Relaxed structures: P-4m2 InGaP2(112) [zincblende (110)] on P-43m Cu3NbS4(110)

1 cell of InGaP2(112) on 1 of Cu3NbS4(110), with [1-10] along [001]; the film is strained by −3.3% and −4.0% in the plane and +2.6% along its normal. The learned potential PET-MAD placed the film on the substrate, for up to three pairs of terminations. DFT then relaxed up to 6 Å on each side of the interface, with the rest of the substrate held and the rest of the film rigid, and the same atoms of each slab alone.

The interface (15 Cu, 11 Ga, 11 In, 5 Nb, 22 P and 20 S atoms), relaxed in r2SCAN+rVV10:
84
Lattice="5.4478 0 0 0 7.7043 0 0 0 56" pbc="T T F"
S 4.175 4.192 6.939
Cu 2.966 5.982 7.378
S 1.358 2.036 8.829
Nb 2.737 3.847 8.761
Cu 0.012 3.936 8.863
S 1.399 5.806 8.935
Cu 2.665 1.929 10.731
S 4.035 3.815 10.681
S 4.059 0.001 10.798
Cu 2.767 5.737 10.787
Cu 0 0 12.681
Nb 2.724 0 12.681
S 1.389 1.887 12.681
S 1.389 5.817 12.681
S 4.059 0 14.568
Cu 2.724 1.926 14.607
S 4.059 3.852 14.645
Cu 2.724 5.778 14.607
S 1.389 1.965 16.533
Cu 0 3.852 16.533
Nb 2.724 3.852 16.533
S 1.389 5.74 16.533
S 4.059 3.852 18.42
S 4.059 0 18.497
Cu 2.724 1.926 18.459
Cu 2.724 5.778 18.459
Cu 0 0 20.385
Nb 2.724 0 20.385
S 1.389 1.887 20.385
S 1.389 5.817 20.385
S 4.061 0.011 22.27
Cu 2.709 1.956 22.291
S 4.064 3.858 22.341
Cu 2.753 5.763 22.311
S 1.385 2.031 24.168
Cu 0.052 3.923 24.154
S 1.447 5.761 24.228
Nb 2.771 3.837 24.268
S 4.171 4.121 26.106
Cu 2.533 5.672 26.23
P 1.525 1.955 27.797
P 1.571 6.053 28.158
In 0.178 3.975 28.29
Ga 0.325 0.217 28.601
In 2.619 2.116 30.088
P 4.102 0.11 30.176
Ga 2.756 5.914 30.2
P 4.153 4.069 30.31
P 1.415 5.887 32.162
In 5.433 0.207 32.303
P 1.451 2.198 32.341
Ga 0.015 4.024 32.286
P 4.136 3.982 34.237
Ga 2.729 2.136 34.332
In 2.691 5.987 34.334
P 4.135 0.289 34.428
P 1.412 2.081 36.296
Ga 0.005 0.235 36.39
In 5.415 4.086 36.392
P 1.411 6.092 36.486
P 4.136 0.18 38.354
Ga 2.729 6.039 38.449
In 2.691 2.185 38.451
P 4.135 4.191 38.545
P 1.412 5.983 40.413
In 5.415 0.284 40.509
Ga 0.005 4.138 40.507
P 1.411 2.29 40.603
P 4.136 4.082 42.471
Ga 2.729 2.237 42.566
In 2.691 6.087 42.568
P 4.135 0.39 42.662
Ga 0.038 0.346 44.588
P 1.462 2.185 44.562
In 5.424 4.166 44.597
P 1.42 6.179 44.732
P 4.13 0.278 46.532
Ga 2.736 6.132 46.723
In 2.68 2.28 46.812
P 4.151 4.283 46.757
Ga 0.423 4.255 48.313
In 0.339 0.317 48.366
P 1.724 6.051 48.882
P 1.482 2.38 49.084

The strained slab of P-4m2 InGaP2(112) [zincblende (110)] alone (11 Ga, 11 In and 22 P atoms), relaxed in r2SCAN+rVV10:
44
Lattice="5.4478 0 0 0 7.7043 0 0 0 34.56" pbc="T T F"
P 1.478 1.99 6.629
P 1.731 6.052 6.837
In 0.348 4.069 7.336
Ga 0.416 0.13 7.431
In 2.672 2.107 8.894
P 4.139 0.098 8.978
Ga 2.724 5.946 8.996
P 4.135 4.103 9.18
P 1.42 5.901 10.993
In 5.432 0.218 11.13
Ga 0.032 4.032 11.131
P 1.469 2.2 11.152
P 4.14 3.986 13.066
Ga 2.733 2.141 13.16
In 2.695 5.991 13.162
P 4.139 0.293 13.256
P 1.416 2.086 15.124
Ga 0.009 0.24 15.219
In 5.419 4.09 15.221
P 1.415 6.097 15.315
P 4.14 0.185 17.183
In 2.695 2.189 17.279
Ga 2.733 6.043 17.277
P 4.139 4.196 17.373
P 1.416 5.988 19.241
In 5.419 0.288 19.338
Ga 0.009 4.142 19.336
P 1.415 2.295 19.432
P 4.14 4.087 21.3
Ga 2.733 2.241 21.394
In 2.695 6.092 21.396
P 4.139 0.394 21.49
Ga 0.042 0.35 23.417
P 1.466 2.189 23.391
In 5.428 4.17 23.426
P 1.424 6.184 23.56
P 4.134 0.283 25.361
In 2.684 2.285 25.64
P 4.155 4.288 25.585
Ga 2.74 6.137 25.551
Ga 0.427 4.26 27.142
In 0.343 0.322 27.194
P 1.728 6.056 27.71
P 1.486 2.385 27.912
